Relaxed structures: Fm-3m Au(111) on I4/mcm Ta2Ni(211)

11 cells of Au(111) on 2 of Ta2Ni(211), with [1-21] along [1-1-1]; the film is strained by −0.4% and −4.3% in the plane and +3.1% along its normal. The learned potential PET-MAD placed the film on the substrate, for up to three pairs of terminations. DFT then relaxed up to 6 Å on each side of the interface, with the rest of the substrate held and the rest of the film rigid, and the same atoms of each slab alone.

The interface (Au55Ni20Ta40), relaxed in r2SCAN+rVV10:
115
Lattice="4.9849 0 0 2.0389 15.3883 0 0 0 38.4" pbc="T T F"
Ni 5.364 3.027 7.564
Ni 3.891 10.721 7.564
Ni 4.176 1.19 8.524
Ni 2.703 8.884 8.524
Ta 1.608 4.68 8.933
Ta 5.12 12.374 8.933
Ta 1.678 1.68 9.198
Ta 3.92 6.703 9.204
Ta 5.19 9.374 9.198
Ta 2.446 14.397 9.204
Ta 4.011 3.592 9.567
Ni 1.419 7.125 9.592
Ta 2.538 11.286 9.567
Ni 4.931 14.819 9.592
Ni 5.281 5.39 10.911
Ni 3.808 13.084 10.911
Ta 4.204 1.193 11.119
Ta 2.731 8.887 11.119
Ta 1.626 3.16 11.471
Ta 5.138 10.854 11.471
Ta 2.769 5.834 11.558
Ta 6.28 13.528 11.558
Ta 1.651 0.107 11.867
Ta 5.163 7.801 11.867
Ni 4.111 3.633 12.112
Ni 2.638 11.327 12.112
Ni 2.927 1.881 13.284
Ni 1.454 9.575 13.284
Ta 5.377 5.411 13.502
Ta 3.904 13.105 13.502
Ta 2.785 7.402 13.819
Ta 6.289 15.077 13.85
Ta 0.43 2.302 13.951
Ta 3.942 10.012 13.969
Ta 2.824 4.3 14.234
Ta 6.33 11.999 14.269
Ni 1.753 0.134 14.508
Ni 5.268 7.841 14.491
Ni 4.09 6.095 15.649
Ni 2.606 13.78 15.703
Ta 3.048 1.915 15.916
Ta 1.555 9.622 15.93
Ta 5.463 3.906 16.165
Ta 3.948 11.595 16.221
Ta 1.599 6.557 16.301
Ta 5.083 14.249 16.37
Ta 0.478 0.818 16.707
Ta 3.987 8.508 16.706
Ni 2.973 4.342 16.806
Ni 6.442 12.026 16.888
Ni 1.814 2.633 18.072
Ni 5.251 10.283 18.139
Ta 4.225 6.122 18.223
Ta 2.644 13.855 18.304
Ta 3.112 0.401 18.633
Ta 4.269 3.206 18.642
Ta 1.591 8.073 18.557
Ta 2.756 10.762 18.689
Ta 1.642 5.024 18.784
Ta 5.076 12.698 18.865
Au 0.676 1.059 19.668
Au 4.087 8.477 19.729
Au 3.448 5.171 20.823
Au 3.101 2.104 20.902
Au 0.927 6.6 20.921
Au 3.753 13.991 20.886
Au 0.791 3.583 21.02
Au 1.699 9.324 21.017
Au 4.287 10.93 21.031
Au 1.758 12.155 20.959
Au 6.181 14.91 21.204
Au 3.171 3.688 23.343
Au 3.118 6.476 23.318
Au 5.624 5.075 23.438
Au 5.62 7.86 23.411
Au 3.169 9.239 23.406
Au 3.285 0.901 23.49
Au 0.744 2.248 23.461
Au 5.635 10.633 23.471
Au 3.07 12.045 23.476
Au 5.471 13.423 23.454
Au 2.936 14.859 23.47
Au 4.992 0.81 25.892
Au 2.458 2.209 25.892
Au 4.909 3.608 25.892
Au 2.376 5.006 25.892
Au 4.827 6.405 25.892
Au 2.293 7.804 25.892
Au 4.744 9.203 25.892
Au 2.211 10.602 25.892
Au 4.662 12.001 25.892
Au 2.128 13.4 25.892
Au 4.579 14.799 25.892
Au 1.669 0.805 28.346
Au 4.12 2.204 28.346
Au 1.586 3.603 28.346
Au 4.038 5.002 28.346
Au 1.504 6.401 28.346
Au 3.955 7.8 28.346
Au 1.421 9.199 28.346
Au 3.873 10.598 28.346
Au 6.324 11.997 28.346
Au 3.79 13.396 28.346
Au 6.241 14.794 28.346
Au 3.328 0.802 30.865
Au 0.794 2.2 30.865
Au 3.246 3.599 30.865
Au 0.712 4.998 30.865
Au 3.163 6.397 30.865
Au 5.614 7.796 30.865
Au 3.081 9.195 30.865
Au 5.532 10.594 30.865
Au 2.998 11.993 30.865
Au 5.449 13.392 30.865
Au 2.916 14.791 30.865

The strained slab of Fm-3m Au(111) alone (Au55), relaxed in r2SCAN+rVV10:
55
Lattice="4.9849 0 0 2.0389 15.3883 0 0 0 23.04" pbc="T T F"
Au 1.607 0.838 6.624
Au 4.058 2.237 6.624
Au 1.524 3.636 6.624
Au 3.976 5.035 6.624
Au 1.442 6.434 6.624
Au 3.893 7.833 6.624
Au 1.36 9.232 6.624
Au 3.811 10.631 6.624
Au 6.262 12.03 6.624
Au 3.728 13.429 6.624
Au 6.179 14.828 6.623
Au 3.261 0.809 9.108
Au 0.727 2.208 9.108
Au 3.178 3.607 9.108
Au 5.629 5.006 9.108
Au 3.096 6.405 9.108
Au 5.547 7.804 9.108
Au 3.014 9.203 9.108
Au 5.465 10.602 9.108
Au 2.932 12.001 9.108
Au 5.383 13.4 9.108
Au 2.849 14.798 9.108
Au 4.915 0.782 11.527
Au 2.381 2.181 11.527
Au 4.832 3.58 11.527
Au 2.299 4.979 11.527
Au 4.75 6.378 11.527
Au 2.216 7.777 11.527
Au 4.667 9.175 11.527
Au 2.134 10.574 11.527
Au 4.585 11.973 11.527
Au 2.051 13.372 11.527
Au 4.502 14.771 11.527
Au 1.592 0.777 13.981
Au 4.043 2.176 13.981
Au 1.51 3.575 13.981
Au 3.961 4.974 13.981
Au 1.427 6.373 13.981
Au 3.878 7.772 13.981
Au 1.345 9.171 13.981
Au 3.796 10.57 13.981
Au 6.247 11.969 13.981
Au 3.713 13.368 13.981
Au 6.165 14.767 13.981
Au 3.251 0.774 16.5
Au 0.718 2.173 16.5
Au 3.169 3.572 16.5
Au 5.62 4.971 16.5
Au 3.086 6.37 16.5
Au 5.538 7.768 16.5
Au 3.004 9.167 16.5
Au 5.455 10.566 16.5
Au 2.921 11.965 16.5
Au 5.373 13.364 16.5
Au 2.839 14.763 16.5

The interface (Au55Ni20Ta40), relaxed in r2SCAN+rVV10:
115
Lattice="4.9849 0 0 2.0389 15.3883 0 0 0 35.84" pbc="T T F"
Ni 4.176 1.242 6.7
Ni 2.703 8.936 6.7
Ta 1.634 4.657 7.074
Ta 5.146 12.351 7.074
Ta 3.911 6.683 7.347
Ta 2.438 14.377 7.347
Ta 1.633 1.677 7.404
Ta 5.145 9.371 7.404
Ta 4.059 3.6 7.726
Ni 1.404 7.12 7.733
Ta 2.586 11.294 7.726
Ni 4.916 14.814 7.733
Ni 5.295 5.392 9.064
Ni 3.821 13.087 9.064
Ta 4.189 1.193 9.242
Ta 2.716 8.887 9.242
Ta 1.63 3.164 9.616
Ta 5.142 10.858 9.616
Ta 2.776 5.835 9.688
Ta 6.288 13.529 9.688
Ta 1.643 0.111 10.011
Ta 5.155 7.805 10.011
Ni 4.114 3.628 10.249
Ni 2.641 11.322 10.249
Ni 2.935 1.878 11.436
Ni 1.462 9.572 11.436
Ta 5.377 5.411 11.642
Ta 3.904 13.105 11.642
Ta 2.775 7.385 11.967
Ta 6.287 15.079 11.967
Ta 0.434 2.331 12.078
Ta 3.946 10.025 12.078
Ta 2.827 4.308 12.398
Ta 6.339 12.009 12.401
Ni 1.767 0.136 12.629
Ni 5.262 7.833 12.622
Ni 4.071 6.099 13.826
Ni 2.633 13.787 13.819
Ta 3.066 1.917 14.047
Ta 1.542 9.628 14.05
Ta 5.441 3.895 14.354
Ta 3.971 11.593 14.367
Ta 1.568 6.565 14.469
Ta 5.136 14.248 14.5
Ta 0.522 0.825 14.81
Ta 3.962 8.53 14.776
Ni 2.963 4.329 14.996
Ni 6.48 12.032 15.009
Ni 1.826 2.593 16.255
Ni 5.28 10.271 16.268
Ta 4.077 6.189 16.43
Ta 2.79 13.847 16.389
Ta 3.09 0.369 16.838
Ta 4.276 3.038 16.829
Ta 1.507 8.031 16.811
Ta 2.774 10.738 16.841
Ta 1.528 5.033 16.905
Ta 5.197 12.685 17.035
Ni 0.624 0.915 17.396
Ni 3.941 8.56 17.365
Au 2.041 3.198 18.859
Au 4.717 10.449 18.909
Au 6.613 14.528 18.918
Au 2.549 6.332 19.044
Au 4.7 4.685 19.066
Au 5.058 7.464 19.31
Au 2.306 9.138 19.318
Au 1.974 11.865 19.266
Au 4.459 1.911 19.443
Au 2.034 0.492 19.495
Au 4.257 13.186 19.501
Au 2.955 4.852 21.499
Au 0.482 3.484 21.654
Au 2.947 7.623 21.707
Au 5.379 9.037 21.666
Au 5.262 11.801 21.738
Au 0.51 0.668 21.826
Au 2.958 2.103 21.8
Au 5.456 6.225 21.777
Au 2.842 10.44 21.764
Au 2.655 13.256 21.809
Au 5.14 14.641 21.805
Au 3.915 0.699 24.193
Au 1.382 2.098 24.193
Au 3.833 3.497 24.193
Au 1.299 4.896 24.193
Au 3.75 6.295 24.193
Au 1.217 7.694 24.193
Au 3.668 9.092 24.193
Au 6.119 10.491 24.193
Au 3.586 11.89 24.193
Au 6.037 13.289 24.193
Au 3.503 14.688 24.193
Au 2.253 0.703 26.648
Au 4.705 2.102 26.648
Au 2.171 3.501 26.648
Au 4.622 4.9 26.648
Au 2.088 6.299 26.648
Au 4.54 7.698 26.648
Au 2.006 9.097 26.648
Au 4.457 10.496 26.648
Au 1.923 11.895 26.648
Au 4.375 13.294 26.648
Au 6.826 14.693 26.648
Au 0.594 0.707 29.166
Au 3.045 2.106 29.166
Au 0.512 3.505 29.166
Au 2.963 4.904 29.166
Au 5.414 6.303 29.166
Au 2.88 7.702 29.166
Au 5.332 9.101 29.166
Au 2.798 10.499 29.166
Au 5.249 11.898 29.166
Au 2.715 13.297 29.166
Au 5.167 14.696 29.166

The interface (Au55Ni20Ta40), relaxed in r2SCAN+rVV10:
115
Lattice="4.9849 0 0 2.0389 15.3883 0 0 0 35.84" pbc="T T F"
Ta 1.624 4.653 6.576
Ta 5.136 12.348 6.576
Ta 1.713 1.674 6.92
Ta 3.886 6.725 6.863
Ta 5.224 9.368 6.92
Ta 2.413 14.419 6.863
Ta 4.046 3.61 7.194
Ni 1.406 7.118 7.247
Ta 2.573 11.304 7.194
Ni 4.918 14.812 7.247
Ta 4.213 1.218 8.641
Ni 5.281 5.386 8.561
Ta 2.739 8.912 8.641
Ni 3.808 13.08 8.561
Ta 1.634 3.167 9.095
Ta 5.146 10.861 9.095
Ta 2.78 5.831 9.175
Ta 6.292 13.525 9.175
Ta 1.642 0.114 9.497
Ta 5.154 7.808 9.497
Ni 4.118 3.63 9.723
Ni 2.645 11.324 9.723
Ni 2.944 1.874 10.895
Ni 1.471 9.568 10.895
Ta 5.389 5.424 11.146
Ta 3.916 13.118 11.146
Ta 2.775 7.385 11.44
Ta 6.287 15.079 11.44
Ta 0.434 2.331 11.55
Ta 3.946 10.025 11.55
Ta 2.818 4.304 11.876
Ta 6.33 11.998 11.876
Ni 1.756 0.14 12.094
Ni 5.268 7.834 12.094
Ni 4.084 6.086 13.292
Ni 2.617 13.786 13.297
Ta 3.049 1.926 13.494
Ta 1.578 9.637 13.512
Ta 5.428 3.886 13.85
Ta 3.971 11.609 13.862
Ta 1.593 6.538 13.953
Ta 5.118 14.259 13.979
Ta 0.481 0.827 14.258
Ta 4.006 8.521 14.25
Ni 2.942 4.34 14.524
Ni 6.462 12.056 14.536
Ni 1.782 2.568 15.661
Ni 5.311 10.303 15.715
Ta 4.188 6.134 15.853
Ta 2.732 13.879 15.866
Ta 1.596 8.09 16.197
Ta 2.999 0.36 16.333
Ta 4.262 2.968 16.284
Ta 2.83 10.715 16.298
Ta 1.612 4.966 16.629
Ta 5.187 12.751 16.675
Ni 4.083 8.536 16.834
Ni 0.524 0.865 16.904
Ni 2.85 6.699 17.944
Ni 6.378 14.602 18.067
Au 1.988 2.578 18.188
Au 5.099 10.464 18.306
Au 2.856 12.474 18.36
Au 4.142 4.484 18.474
Au 5.342 7.093 18.495
Au 2.559 9.176 18.737
Au 3.878 15.215 18.962
Au 4.462 1.633 19.158
Au 1.602 4.879 19.62
Au 5.329 12.947 19.653
Au 3.175 7.01 20.452
Au 2.184 11.054 20.634
Au 5.626 8.767 20.773
Au 2.644 2.036 21.284
Au 5.179 3.424 21.587
Au 0.164 0.706 21.749
Au 4.677 14.688 21.77
Au 5.356 6.256 21.904
Au 4.679 11.671 21.929
Au 2.221 13.363 21.916
Au 2.788 4.752 22.032
Au 3.283 9.081 22.094
Au 1.931 0.636 24.286
Au 4.382 2.035 24.286
Au 1.849 3.434 24.286
Au 4.3 4.833 24.286
Au 1.766 6.232 24.286
Au 4.217 7.63 24.286
Au 1.684 9.029 24.286
Au 4.135 10.428 24.286
Au 1.601 11.827 24.286
Au 4.052 13.226 24.286
Au 6.504 14.625 24.286
Au 3.593 0.631 26.74
Au 1.06 2.03 26.74
Au 3.511 3.429 26.74
Au 0.977 4.828 26.74
Au 3.428 6.227 26.74
Au 5.88 7.626 26.74
Au 3.346 9.025 26.74
Au 5.797 10.424 26.74
Au 3.263 11.823 26.74
Au 5.715 13.222 26.74
Au 3.181 14.621 26.74
Au 0.268 0.628 29.259
Au 2.719 2.027 29.259
Au 5.17 3.426 29.259
Au 2.636 4.824 29.259
Au 5.088 6.223 29.259
Au 2.554 7.622 29.259
Au 5.005 9.021 29.259
Au 2.471 10.42 29.259
Au 4.923 11.819 29.259
Au 2.389 13.218 29.259
Au 4.84 14.617 29.259
